Relaxed surfaces of TiVP3O12 (R-3)

Miller indices refer to the conventional cell with roughly a = 8.3 Å, c = 21.6 Å. A slab's termination, or an adsorbate's site, needn't be the most stable one. Unless it was free, the lattice is the bulk crystal's, which may come from another functional.

A (01-12) slab (48 O, 12 P, 4 Ti and 4 V atoms), relaxed in r2SCAN+rVV10+U:
68
Lattice="8.3316 0 0 0 8.6264 0 0 0 26.7436" pbc="T T F"
O 3.546 1.441 7.147
O 0.363 6.06 7.578
P 3.036 1.225 8.491
O 2.759 5.851 8.455
P 1.213 5.495 8.619
O 1.499 1.341 8.71
O 1.198 3.964 8.831
O 3.288 8.315 8.952
O 7.198 0.989 9.213
O 6.92 3.631 9.185
Ti 0.135 2.455 9.311
O 5.711 7.571 9.32
O 4.946 5.153 9.395
V 3.988 6.777 9.351
O 3.708 2.033 9.631
O 0.91 6.117 10.047
P 6.482 0.009 10.129
P 6.034 4.395 10.152
O 6.882 5.419 10.938
O 3.532 6.751 11.027
O 7.579 7.912 10.961
O 5.567 0.698 11.126
O 0.395 2.515 11.118
O 5.395 3.479 11.198
Ti 4.172 2.033 11.449
V 8.318 6.364 11.554
O 2.935 0.491 11.716
O 2.69 3.213 11.892
P 1.207 3.299 12.204
O 0.745 4.742 12.233
P 2.893 7.686 12.176
O 1.438 7.257 12.325
O 7.435 6.583 13.205
O 4.619 1.864 13.359
O 3.712 7.342 13.385
O 0.897 2.623 13.539
O 6.894 1.949 14.418
O 7.587 4.464 14.511
P 7.125 5.907 14.539
P 5.439 1.52 14.567
O 5.641 5.993 14.852
O 5.397 0.088 15.028
V 0.014 2.842 15.189
Ti 4.16 7.173 15.294
O 2.936 5.727 15.545
O 7.936 6.691 15.626
O 2.765 8.508 15.618
O 4.8 2.455 15.717
O 0.752 1.294 15.782
O 1.449 3.787 15.806
P 1.85 0.571 16.614
P 2.298 4.811 16.591
O 7.422 3.089 16.697
O 4.623 7.173 17.112
O 3.386 4.053 17.349
O 2.62 1.635 17.424
V 4.344 2.429 17.392
Ti 8.196 6.751 17.433
O 1.134 8.217 17.53
O 1.412 5.575 17.558
O 5.044 0.891 17.791
O 7.133 5.242 17.913
O 6.832 7.865 18.033
P 7.119 3.711 18.124
O 5.572 3.355 18.289
P 5.296 7.981 18.253
O 7.968 3.146 19.165
O 4.786 7.765 19.597

A (01-12) slab (72 O, 18 P, 6 Ti and 6 V atoms), relaxed in r2SCAN+rVV10+U with the first 38 atoms held:
102
Lattice="8.3316 0 0 0 8.6264 0 0 0 32.733" pbc="T T F"
O 3.839 7.135 13.161
O 7.538 6.59 13.339
O 0.794 2.616 13.404
O 4.493 2.071 13.583
O 6.835 1.937 14.415
O 7.598 4.413 14.54
P 5.366 1.543 14.712
P 7.208 5.885 14.679
O 5.345 0.034 14.851
O 5.704 5.965 14.902
V 0 2.758 15.029
Ti 4.166 7.111 15.056
O 2.681 8.364 15.291
O 2.955 5.65 15.372
O 0.703 1.17 15.557
O 1.518 3.655 15.668
O 8.026 6.583 15.747
O 4.95 2.236 16.01
P 1.841 0.457 16.328
P 2.324 4.726 16.405
O 7.547 2.947 16.723
O 4.472 7.226 16.986
O 2.648 1.527 17.065
O 3.463 4.013 17.176
O 1.485 5.445 17.442
O 1.211 8.16 17.361
V 4.166 2.425 17.704
Ti 0 6.699 17.677
O 6.794 7.844 17.831
O 7.153 5.149 17.882
P 7.131 3.64 18.021
P 5.29 7.924 18.054
O 4.9 0.77 18.193
O 5.663 3.246 18.318
O 8.005 3.111 19.15
O 3.372 2.567 19.329
O 4.96 7.219 19.394
O 0.327 6.674 19.572
O 3.664 1.836 7.246
O 0.268 6.318 7.644
O 2.676 5.998 8.449
P 3.098 1.427 8.522
P 1.119 5.673 8.639
O 1.545 1.517 8.67
O 1.1 4.129 8.725
O 3.328 8.465 8.764
Ti 0.128 2.581 9.233
V 3.961 6.917 9.246
O 7.229 1.084 9.29
O 6.88 3.742 9.276
O 4.953 5.316 9.365
O 5.657 7.764 9.526
O 3.71 2.069 9.789
O 0.85 6.204 10.101
P 5.988 4.549 10.197
P 6.504 0.173 10.27
O 3.361 6.877 10.851
O 0.473 2.634 11.014
O 6.821 5.578 11.003
O 7.584 8.046 11.104
O 5.683 0.943 11.298
O 5.311 3.678 11.258
Ti 4.205 2.159 11.617
V 8.276 6.469 11.651
O 3.02 0.556 11.858
O 2.701 3.342 11.961
P 1.206 3.397 12.147
P 2.897 7.715 12.129
O 0.712 4.814 12.258
O 1.449 7.343 12.38
O 2.717 6.466 20.353
O 3.454 0.369 20.475
P 2.96 1.785 20.586
P 1.269 6.094 20.604
O 1.465 1.84 20.772
O 1.146 4.627 20.875
Ti 8.292 3.023 21.116
V 4.221 7.34 21.083
O 6.815 4.24 21.435
O 7.187 1.504 21.475
O 4.913 5.763 21.629
O 3.693 2.549 21.719
O 5.676 8.231 21.73
O 0.804 6.932 21.882
P 6.509 0.634 22.536
P 5.994 5.01 22.463
O 3.315 7.605 22.632
O 0.456 3.114 22.944
O 6.84 6.045 23.208
O 5.268 4.099 23.443
O 7.544 8.493 23.368
O 5.618 1.44 23.457
Ti 4.038 2.601 23.5
V 0.204 6.892 23.487
O 3.065 1.054 24.008
O 0.838 5.344 23.969
O 2.621 3.666 24.063
P 3.047 8.136 24.094
P 1.067 3.755 24.211
O 1.49 7.811 24.284
O 3.898 7.491 25.089
O 0.502 3.346 25.487
